Relaxed structures: I41/amd Sn(110) on Cmcm Zr3AlN(010)

9 cells of Sn(110) on 4 of Zr3AlN(010), with [001] along [10-1]; the film is strained by +1.8% and +0.3% in the plane and −0.6% along its normal. The learned potential PET-MAD placed the film on the substrate, for up to three pairs of terminations. DFT then relaxed up to 6 Å on each side of the interface, with the rest of the substrate held and the rest of the film rigid, and the same atoms of each slab alone.

The interface (Al16N16Sn54Zr48), relaxed in r2SCAN+rVV10:
134
Lattice="3.3612 8.9826 0 -13.4446 0 0 0 0 35.84" pbc="T T F"
Al -8.403 6.731 6.651
Al -5.042 6.731 6.651
Al -1.681 6.731 6.651
Al 1.68 6.731 6.651
Al -10.086 2.246 6.822
Al -6.725 2.246 6.822
Al -3.364 2.246 6.822
Al -0.003 2.246 6.822
Zr -10.086 4.887 8.098
Zr -6.724 4.887 8.098
Zr -3.363 4.887 8.098
Zr -0.002 4.887 8.098
Zr -10.084 8.582 8.095
Zr -6.723 8.582 8.095
Zr -3.362 8.582 8.095
Zr -0.001 8.582 8.095
Zr -11.765 2.244 9.085
Zr -8.404 2.244 9.085
Zr -5.043 2.244 9.085
Zr -1.682 2.244 9.085
N -8.406 4.5 9.556
N -5.045 4.5 9.556
N -1.684 4.5 9.556
N 1.677 4.5 9.556
N -8.404 8.968 9.551
N -5.043 8.968 9.551
N -1.682 8.968 9.551
N 1.68 8.968 9.551
Zr -8.402 6.735 10.088
Zr -5.041 6.735 10.088
Zr -1.68 6.735 10.088
Zr 1.682 6.735 10.088
Zr -10.083 0.373 11.022
Zr -6.722 0.373 11.022
Zr -3.361 0.373 11.022
Zr 0.001 0.373 11.022
Zr -10.084 4.118 11.025
Zr -6.723 4.118 11.025
Zr -3.362 4.118 11.025
Zr -0.001 4.118 11.025
Al -11.767 2.243 12.417
Al -8.406 2.247 12.414
Al -5.042 2.248 12.414
Al -1.68 2.241 12.416
Al -10.081 6.737 12.391
Al -6.729 6.735 12.391
Al -3.362 6.734 12.391
Al 0 6.737 12.393
Zr -8.409 4.928 13.903
Zr -5.049 4.931 13.897
Zr -1.689 4.922 13.886
Zr 1.676 4.921 13.886
Zr -8.405 8.545 13.903
Zr 1.687 8.544 13.898
Zr -5.044 8.551 13.881
Zr -1.677 8.55 13.88
Zr -10.087 2.245 14.662
Zr -3.362 2.244 14.657
Zr -0.005 2.228 14.667
Zr -6.725 2.263 14.653
N -10.077 0.022 15.319
N -6.727 0.032 15.291
N -3.368 0.025 15.312
N 0.005 0.017 15.344
N -10.095 4.467 15.324
N -6.736 4.47 15.339
N -3.357 4.463 15.317
N -0.005 4.459 15.303
Zr -10.096 6.737 16.008
Zr -6.717 6.733 16
Zr -0.008 6.728 15.974
Zr -3.359 6.75 15.977
Zr -1.714 0.548 16.725
Zr -11.728 0.551 16.738
Zr -8.383 0.586 16.704
Zr -5.061 0.568 16.702
Zr -11.789 3.913 16.714
Zr -8.442 3.932 16.741
Zr -5.026 3.934 16.713
Zr -1.668 3.922 16.721
Sn 0.043 2.209 18.641
Sn -6.793 2.262 18.666
Sn -3.388 2.245 18.806
Sn -3.138 5.378 18.818
Sn -10.407 5.259 18.891
Sn -6.76 5.322 18.894
Sn -10.06 8.125 18.885
Sn -0.215 8.127 18.87
Sn -6.378 8.175 18.857
Sn -0.018 5.242 19.02
Sn -3.322 8.252 19.016
Sn -10.094 2.225 19.076
Sn -5.423 2.239 21.191
Sn -4.722 5.074 21.184
Sn -8.006 8.146 21.208
Sn 1.472 8.702 21.211
Sn -8.791 5.313 21.254
Sn -0.738 2.591 21.369
Sn -4.057 0.513 23.133
Sn -7.424 3.483 23.121
Sn -2.734 3.865 23.123
Sn -10.813 6.658 23.088
Sn -6.075 6.811 23.137
Sn -11.896 3.757 23.192
Sn -12.837 0.683 23.255
Sn -8.434 0.661 23.262
Sn -1.725 6.693 23.282
Sn -10.686 0.708 25.244
Sn -6.204 0.708 25.244
Sn -1.723 0.708 25.244
Sn -9.565 3.702 25.244
Sn -5.084 3.702 25.244
Sn -0.602 3.702 25.244
Sn -8.445 6.696 25.244
Sn -3.963 6.696 25.244
Sn 0.518 6.696 25.244
Sn -12.369 2.187 27.352
Sn -7.887 2.187 27.352
Sn -3.406 2.187 27.352
Sn -11.249 5.182 27.352
Sn -6.767 5.182 27.352
Sn -2.285 5.182 27.352
Sn -10.128 8.176 27.352
Sn -5.647 8.176 27.352
Sn -1.165 8.176 27.352
Sn -10.125 2.223 29.312
Sn -5.644 2.223 29.312
Sn -1.162 2.223 29.312
Sn -9.005 5.217 29.312
Sn -4.523 5.217 29.312
Sn -0.042 5.217 29.312
Sn -7.884 8.211 29.312
Sn -3.403 8.211 29.312
Sn 1.079 8.211 29.312

The strained slab of I41/amd Sn(110) alone (Sn54), relaxed in r2SCAN+rVV10:
54
Lattice="3.3612 8.9826 0 -13.4446 0 0 0 0 24" pbc="T T F"
Sn -12.297 1.552 6.902
Sn -7.815 1.552 6.902
Sn -3.333 1.552 6.902
Sn -11.175 4.546 6.902
Sn -6.694 4.546 6.902
Sn -2.213 4.546 6.902
Sn -10.055 7.541 6.902
Sn -5.574 7.541 6.902
Sn -1.093 7.539 6.903
Sn -9.957 2.297 8.841
Sn -5.475 2.295 8.84
Sn -0.995 2.295 8.841
Sn -8.836 5.291 8.841
Sn -4.356 5.29 8.841
Sn 0.126 5.288 8.841
Sn -7.716 8.286 8.841
Sn -3.235 8.284 8.841
Sn 1.246 8.283 8.84
Sn -13.009 0.335 10.935
Sn -8.528 0.333 10.935
Sn -4.046 0.333 10.934
Sn -11.889 3.329 10.935
Sn -7.408 3.327 10.934
Sn -2.926 3.328 10.935
Sn -10.769 6.323 10.934
Sn -6.287 6.321 10.935
Sn -1.805 6.322 10.934
Sn -10.722 0.778 13.003
Sn -6.24 0.778 13.003
Sn -1.759 0.778 13.003
Sn -9.601 3.772 13.003
Sn -5.12 3.772 13.003
Sn -0.638 3.772 13.003
Sn -8.481 6.766 13.003
Sn -3.999 6.766 13.003
Sn 0.482 6.766 13.003
Sn -12.405 2.258 15.112
Sn -7.923 2.258 15.112
Sn -3.442 2.258 15.112
Sn -11.284 5.252 15.112
Sn -6.803 5.252 15.112
Sn -2.321 5.252 15.112
Sn -10.164 8.246 15.112
Sn -5.683 8.246 15.112
Sn -1.201 8.246 15.112
Sn -10.161 2.293 17.071
Sn -5.679 2.293 17.071
Sn -1.198 2.293 17.071
Sn -9.041 5.288 17.071
Sn -4.559 5.288 17.071
Sn -0.078 5.288 17.071
Sn -7.92 8.282 17.071
Sn -3.439 8.282 17.071
Sn 1.043 8.282 17.071

The interface (Al16N16Sn54Zr48), relaxed in r2SCAN+rVV10:
134
Lattice="3.3612 8.9826 0 -13.4446 0 0 0 0 38.4" pbc="T T F"
Al -8.403 6.735 7.686
Al -5.042 6.735 7.686
Al -1.68 6.735 7.686
Al 1.681 6.735 7.686
Zr -10.085 8.534 9.248
Zr -6.724 8.534 9.248
Zr -3.363 8.534 9.248
Zr -0.001 8.534 9.248
Zr -10.087 4.944 9.252
Zr -6.725 4.944 9.252
Zr -3.364 4.944 9.252
Zr -0.003 4.944 9.252
Zr -11.767 2.246 10.226
Zr -8.406 2.246 10.226
Zr -5.045 2.246 10.226
Zr -1.683 2.246 10.226
N -8.406 4.509 10.678
N -5.045 4.509 10.678
N -1.684 4.509 10.678
N 1.677 4.509 10.678
N -8.406 8.962 10.678
N -5.045 8.962 10.678
N -1.684 8.962 10.678
N 1.677 8.962 10.678
Zr -8.402 6.735 11.245
Zr -5.04 6.735 11.245
Zr -1.679 6.735 11.245
Zr 1.682 6.735 11.245
Zr -10.084 0.385 12.139
Zr -6.723 0.385 12.139
Zr -3.362 0.385 12.139
Zr 0 0.385 12.139
Zr -10.084 4.105 12.14
Zr -6.723 4.105 12.14
Zr -3.361 4.105 12.14
Zr 0 4.105 12.14
Al -10.084 6.737 13.531
Al -6.722 6.737 13.531
Al -3.361 6.737 13.531
Al 0 6.737 13.531
Al -11.764 2.246 13.598
Al -8.403 2.246 13.598
Al -5.042 2.246 13.598
Al -1.681 2.246 13.598
Zr -5.061 8.62 14.937
Zr -1.689 8.648 14.924
Zr 1.692 8.598 14.942
Zr -1.686 4.817 14.952
Zr -8.399 4.885 15.016
Zr -5.052 4.853 14.976
Zr 1.696 4.862 14.973
Zr -8.407 8.585 15
Zr -0.007 2.226 15.927
Zr -10.093 2.258 15.904
Zr -6.702 2.259 15.935
Zr -3.39 2.235 15.958
N -6.725 0.031 16.38
N -0.006 4.453 16.441
N -0.016 8.976 16.38
N -10.08 0.023 16.451
N -10.088 4.488 16.49
N -6.727 4.513 16.486
N -3.359 4.481 16.459
N 3.346 8.959 16.453
Zr -3.361 6.747 16.701
Zr -0.026 6.71 16.731
Zr -6.662 6.758 16.934
Zr -10.122 6.72 16.981
Zr -1.742 0.377 17.837
Zr -8.375 0.467 17.829
Zr -5.06 0.145 17.93
Zr -11.771 0.398 17.902
Zr -8.387 4.021 17.93
Zr -11.804 4.057 17.909
Zr -1.698 4.083 17.899
Zr -5.015 4.197 17.949
Al -6.526 2.126 19.339
Al -3.424 2.123 19.325
Al -0.122 2.203 19.385
Sn -8.374 6.622 19.395
Sn 0.897 6.788 19.427
Sn -4.153 7.041 19.434
Al -10.177 2.316 19.587
Sn -6.541 8.647 20.431
Sn 3.021 8.576 20.43
Sn -3.35 4.526 20.632
Sn -4.859 0.159 20.873
Sn -7.858 3.972 20.921
Sn 1.211 4.131 20.914
Sn -2.511 1.542 22.4
Sn -11.249 1.546 22.594
Sn -6.803 1.507 22.649
Sn -4.664 7.648 22.577
Sn -1.211 4.359 22.67
Sn -5.542 4.722 22.704
Sn -0.13 7.267 22.781
Sn -10.02 4.684 22.884
Sn -9.137 7.631 22.895
Sn -4.422 2.466 24.517
Sn -8.929 2.414 24.599
Sn 2.17 8.674 24.567
Sn 0.221 2.472 24.734
Sn -3.158 5.449 24.739
Sn -6.599 8.444 24.736
Sn -2.086 8.429 24.749
Sn -7.619 5.403 24.809
Sn 1.325 5.456 24.82
Sn -11.004 2.968 26.737
Sn -6.522 2.968 26.737
Sn -2.041 2.968 26.737
Sn -9.884 5.962 26.737
Sn -5.402 5.962 26.737
Sn -0.92 5.962 26.737
Sn -8.763 8.956 26.737
Sn -4.282 8.956 26.737
Sn 0.2 8.956 26.737
Sn -9.326 1.453 28.846
Sn -4.844 1.453 28.846
Sn -0.363 1.453 28.846
Sn -8.206 4.447 28.846
Sn -3.724 4.447 28.846
Sn 0.758 4.447 28.846
Sn -7.085 7.442 28.846
Sn -2.604 7.442 28.846
Sn 1.878 7.442 28.846
Sn -11.564 1.489 30.805
Sn -7.082 1.489 30.805
Sn -2.6 1.489 30.805
Sn -10.443 4.483 30.805
Sn -5.962 4.483 30.805
Sn -1.48 4.483 30.805
Sn -9.323 7.477 30.805
Sn -4.841 7.477 30.805
Sn -0.36 7.477 30.805

The interface (Al16N16Sn54Zr48), relaxed in r2SCAN+rVV10:
134
Lattice="3.3612 8.9826 0 -13.4446 0 0 0 0 35.84" pbc="T T F"
Zr -8.404 5.086 7.016
Zr -5.043 5.086 7.016
Zr -1.681 5.086 7.016
Zr 1.68 5.086 7.016
Zr -8.401 8.388 7.018
Zr -5.04 8.388 7.018
Zr -1.679 8.388 7.018
Zr 1.682 8.388 7.018
Zr -10.083 2.245 7.863
Zr -6.722 2.245 7.863
Zr -3.361 2.245 7.863
Zr 0 2.245 7.863
N -10.085 4.558 8.352
N -6.723 4.558 8.352
N -3.362 4.558 8.352
N -0.001 4.558 8.352
N -10.082 8.918 8.352
N -6.721 8.918 8.352
N -3.36 8.918 8.352
N 0.001 8.918 8.352
Zr -10.081 6.738 9.067
Zr -6.72 6.738 9.067
Zr -3.359 6.738 9.067
Zr 0.003 6.738 9.067
Zr -11.762 0.404 9.829
Zr -8.4 0.404 9.829
Zr -5.039 0.404 9.829
Zr -1.678 0.404 9.829
Zr -11.764 4.088 9.826
Zr -8.402 4.088 9.826
Zr -5.041 4.088 9.826
Zr -1.68 4.088 9.826
Al -10.082 2.247 11.279
Al -6.721 2.247 11.279
Al -3.36 2.247 11.279
Al 0.002 2.247 11.279
Al -8.401 6.736 11.319
Al -5.039 6.736 11.319
Al -1.678 6.736 11.319
Al 1.683 6.736 11.319
Zr -10.077 4.835 12.646
Zr -10.087 8.644 12.63
Zr -6.723 8.629 12.631
Zr -6.714 4.835 12.663
Zr -3.343 4.873 12.741
Zr -0.014 4.881 12.706
Zr -3.335 8.591 12.704
Zr -0.019 8.617 12.729
Zr -8.398 2.238 13.608
Zr -5.041 2.248 13.63
Zr -11.763 2.259 13.618
Zr -1.679 2.287 13.633
N -1.701 0.054 14.125
N -11.742 4.508 14.108
N -8.408 4.463 14.119
N -8.389 8.977 14.078
N -5.042 8.972 14.107
N -5.022 0.012 14.219
N -5.033 4.457 14.185
N -1.692 4.518 14.224
Zr -8.41 6.727 14.524
Zr -5.084 6.712 14.545
Zr 1.729 6.778 14.526
Zr -1.656 6.753 14.824
Zr -10.063 0.351 15.549
Zr 0.018 0.378 15.512
Zr -6.763 0.417 15.591
Zr -10.094 4.147 15.598
Zr -6.755 4.089 15.594
Zr 0.075 4.188 15.625
Zr -3.317 0.542 15.688
Zr -3.387 4.042 15.722
Al -11.677 2.152 16.808
Al -10.115 6.832 16.903
Al -6.895 6.803 16.923
Al -3.685 6.817 16.972
Al 0.524 6.816 17.012
Al -8.475 2.222 17.128
Al -1.248 2.256 17.174
Al -5.45 2.225 17.268
Sn -1.6 8.383 18.011
Sn -1.614 5.13 18.07
Sn -8.547 4.815 18.195
Sn -5.219 4.871 18.264
Sn -5.453 8.71 18.351
Sn -12.905 0.25 18.451
Sn -11.873 4.15 18.486
Sn -3.256 1.872 18.891
Sn 1.974 6.873 19.46
Sn -0.507 2.523 20.319
Sn -9.82 2.817 20.504
Sn -3.275 8.64 20.509
Sn -5.827 2.616 20.557
Sn -7.612 8.923 20.682
Sn -8.912 6.101 20.901
Sn -0.342 5.511 20.971
Sn -4.48 5.871 21.034
Sn -2.222 0.082 21.159
Sn -11.398 4.491 22.66
Sn -7 4.638 22.695
Sn -12.547 1.554 22.77
Sn -8.197 1.68 22.782
Sn -3.895 1.856 22.773
Sn -2.549 4.503 22.788
Sn -1.39 7.724 22.755
Sn -10.421 7.67 22.939
Sn -5.92 7.764 22.866
Sn -10.41 1.478 24.837
Sn -5.929 1.478 24.837
Sn -1.447 1.478 24.837
Sn -9.29 4.473 24.837
Sn -4.808 4.473 24.837
Sn -0.327 4.473 24.837
Sn -8.169 7.467 24.837
Sn -3.688 7.467 24.837
Sn 0.794 7.467 24.837
Sn -12.093 2.958 26.946
Sn -7.612 2.958 26.946
Sn -3.13 2.958 26.946
Sn -10.973 5.952 26.946
Sn -6.491 5.952 26.946
Sn -2.01 5.952 26.946
Sn -9.853 8.946 26.946
Sn -5.371 8.946 26.946
Sn -0.89 8.946 26.946
Sn -10.97 -0.001 28.905
Sn -6.488 -0.001 28.905
Sn -2.007 -0.001 28.905
Sn -9.85 2.994 28.905
Sn -5.368 2.994 28.905
Sn -0.886 2.994 28.905
Sn -8.729 5.988 28.905
Sn -4.248 5.988 28.905
Sn 0.234 5.988 28.905
